Relaxed crystal structures

Fe3TiO6 (Pna21), relaxed in r2SCAN+U:
{"group": "Pna2_1", "cell": {"a": 5.119, "b": 8.882, "c": 9.582}, "sites": [["Ti", "4a", 0.187, 0.1538, 0.585], ["Fe", "4a", 0.6707, 0.0252, 0.8068], ["Fe", "4a", 0.1768, 0.1557, 0.0083], ["Fe", "4a", 0.8148, 0.1542, 0.3123], ["O", "4a", 0.9821, 0.3193, 0.4371], ["O", "4a", 0.5035, 0.4853, 0.4414], ["O", "4a", 0.6792, 0.995, 0.1923], ["O", "4a", 0.1588, 0.1639, 0.207], ["O", "4a", 0.8566, 0.1795, 0.6699], ["O", "4a", 0.5121, 0.1701, 0.9431]]}

Fe11Ti4O24 (Cc), relaxed in r2SCAN+U:
{"group": "Cc", "cell": {"a": 17.73, "b": 10.268, "c": 9.338, "beta": 89.99}, "sites": [["Fe", "4a", 0, 0.163, 0.633], ["Fe", "4a", 0.0858, 0.4175, 0.6366], ["Fe", "4a", 0.9145, 0.419, 0.6351], ["Fe", "4a", 0.3319, 0.1624, 0.6388], ["Fe", "4a", 0.2458, 0.4174, 0.6336], ["Fe", "4a", 0.4171, 0.4219, 0.6382], ["Fe", "4a", 0.6676, 0.1614, 0.6349], ["Fe", "4a", 0.5818, 0.4219, 0.6383], ["Fe", "4a", 0.7516, 0.4172, 0.6355], ["Fe", "4a", 0.3331, 0.334, 0.9529], ["Fe", "4a", 0.666, 0.3334, 0.9528], ["Ti", "4a", -0.0008, 0.3326, 0.9543], ["Ti", "4a", 0.0011, 0.3314, 0.3406], ["Ti", "4a", 0.3318, 0.3339, 0.3417], ["Ti", "4a", 0.6681, 0.3334, 0.342], ["O", "4a", -0.0004, -0.0001, 0.5323], ["O", "4a", 0.3328, 0.0007, 0.5327], ["O", "4a", 0.6703, 0.006, 0.5274], ["O", "4a", 0.9967, 0.3305, 0.7585], ["O", "4a", 0.3343, 0.3329, 0.7505], ["O", "4a", 0.666, 0.3336, 0.7502], ["O", "4a", -0.0004, 0.8252, 0.7424], ["O", "4a", 0.0787, 0.592, 0.7435], ["O", "4a", 0.9218, 0.5889, 0.7407], ["O", "4a", 0.333, 0.8242, 0.7445], ["O", "4a", 0.4121, 0.5887, 0.7443], ["O", "4a", 0.2545, 0.5873, 0.7453], ["O", "4a", 0.6708, 0.8204, 0.7482], ["O", "4a", 0.7464, 0.585, 0.746], ["O", "4a", 0.5872, 0.5887, 0.7443], ["O", "4a", 0.9966, 0.4919, 0.4946], ["O", "4a", 0.0882, 0.7562, 0.4997], ["O", "4a", 0.9109, 0.7558, 0.5009], ["O", "4a", 0.3345, 0.4846, 0.5019], ["O", "4a", 0.4237, 0.7586, 0.5032], ["O", "4a", 0.243, 0.7592, 0.5029], ["O", "4a", 0.6658, 0.4859, 0.5037], ["O", "4a", 0.7576, 0.7562, 0.5019], ["O", "4a", 0.5749, 0.7566, 0.5014]]}

Fe8Ti3O16 (Cmc21), relaxed in r2SCAN+U:
{"group": "Cmc2_1", "cell": {"a": 5.975, "b": 10.388, "c": 19.226}, "sites": [["Fe", "4a", 0, 0.1673, 0.1], ["Fe", "8b", 0.2521, 0.918, 0.0963], ["Fe", "4a", 0, 0.337, 0.2288], ["Fe", "4a", 0, 0.5099, 0.3639], ["Fe", "8b", 0.7546, 0.7484, 0.36], ["Fe", "4a", 0, 0.3361, 0.5096], ["Ti", "4a", 0, 0.6693, 0.198], ["Ti", "4a", 0, 0.0019, 0.2623], ["Ti", "4a", 0, -0.0052, 0.4562], ["O", "4a", 0, 0.3331, 0.0554], ["O", "4a", 0, 0.841, 0.0407], ["O", "8b", 0.2637, 0.5702, 0.0366], ["O", "4a", 0, 1.0008, 0.1631], ["O", "4a", 0, 0.5046, 0.1596], ["O", "8b", 0.7577, 0.7585, 0.1669], ["O", "4a", 0, 0.6613, 0.2934], ["O", "4a", 0, 0.1694, 0.2915], ["O", "8b", 0.2569, 0.9214, 0.2911], ["O", "4a", 0, 0.3417, 0.4137], ["O", "4a", 0, 0.8423, 0.4116], ["O", "8b", 0.2625, 0.5754, 0.4124]]}

Fe8Ti3O16 (Cc), relaxed in r2SCAN+U:
{"group": "Cc", "cell": {"a": 5.979, "b": 10.375, "c": 19.239, "beta": 89.96}, "sites": [["Fe", "4a", 0.253, 0.4154, 0.0956], ["Fe", "4a", -0.0022, 0.1695, 0.0977], ["Fe", "4a", 0.745, 0.4193, 0.099], ["Fe", "4a", -0.0001, 0.3343, 0.2289], ["Fe", "4a", -0.0004, 0.5088, 0.3625], ["Fe", "4a", 0.7552, 0.7503, 0.3604], ["Fe", "4a", 0.242, 0.7503, 0.3604], ["Fe", "4a", -0.0061, 0.3337, 0.5093], ["Ti", "4a", 0.0025, 0.6632, 0.1975], ["Ti", "4a", -0.0032, 0.0031, 0.2629], ["Ti", "4a", 0, 0.9991, 0.4559], ["O", "4a", 1.0102, 0.328, 0.0555], ["O", "4a", -0.0113, 0.8422, 0.0357], ["O", "4a", 0.2656, 0.576, 0.0399], ["O", "4a", 0.7244, 0.5763, 0.0383], ["O", "4a", -0.0122, 0.0032, 0.1652], ["O", "4a", 1.0095, 0.4977, 0.1641], ["O", "4a", 0.2543, 0.2465, 0.163], ["O", "4a", 0.7483, 0.2479, 0.1634], ["O", "4a", -0.0004, 0.662, 0.2928], ["O", "4a", -0.0016, 0.1732, 0.2911], ["O", "4a", 0.2539, 0.9223, 0.2908], ["O", "4a", 0.7419, 0.9212, 0.2921], ["O", "4a", -0.0019, 0.3427, 0.4137], ["O", "4a", -0.0015, 0.8443, 0.412], ["O", "4a", 0.2596, 0.5754, 0.4119], ["O", "4a", 0.7383, 0.5759, 0.4121]]}

Fe3TiO6 (Cm), relaxed in r2SCAN+U:
{"group": "Cm", "cell": {"a": 10.408, "b": 6.003, "c": 14.516, "beta": 90.43}, "sites": [["Fe", "2a", 0, 0, 0], ["Fe", "2a", 0.0061, 0, 0.3687], ["Fe", "2a", 0.1716, 0, 0.539], ["Fe", "2a", 0.3299, 0, 0.686], ["Fe", "2a", 0.5014, 0, 0.8834], ["Fe", "2a", 0.8291, 0, 0.1958], ["Fe", "4b", 0.0884, 0.2567, 0.1985], ["Fe", "4b", 0.2474, 0.2535, 0.8847], ["Fe", "4b", 0.4221, 0.2498, 0.542], ["Ti", "2a", 0.3381, 0, 0.0726], ["Ti", "2a", 0.3384, 0, 0.3219], ["Ti", "2a", 0.6727, 0, 0.4194], ["Ti", "2a", 0.9968, 0, 0.755], ["O", "2a", 0.1662, 0, 0.2888], ["O", "2a", 0.179, 0, 0.9655], ["O", "2a", 0.3308, 0, 0.8142], ["O", "2a", 0.3465, 0, 0.4495], ["O", "2a", 0.4848, 0, 0.6172], ["O", "2a", 0.4925, 0, 0.1316], ["O", "2a", 0.6656, 0, 0.9452], ["O", "2a", 0.6756, 0, 0.2932], ["O", "2a", 0.8392, 0, 0.8087], ["O", "2a", 0.8461, 0, 0.4589], ["O", "2a", 0.9949, 0, 0.1267], ["O", "2a", 0.9998, 0, 0.6218], ["O", "4b", 0.0775, 0.2379, 0.8073], ["O", "4b", 0.085, 0.2525, 0.4584], ["O", "4b", 0.2614, 0.2387, 0.1308], ["O", "4b", 0.2672, 0.2331, 0.6131], ["O", "4b", 0.4102, 0.2294, 0.9647], ["O", "4b", 0.4175, 0.2595, 0.2867]]}
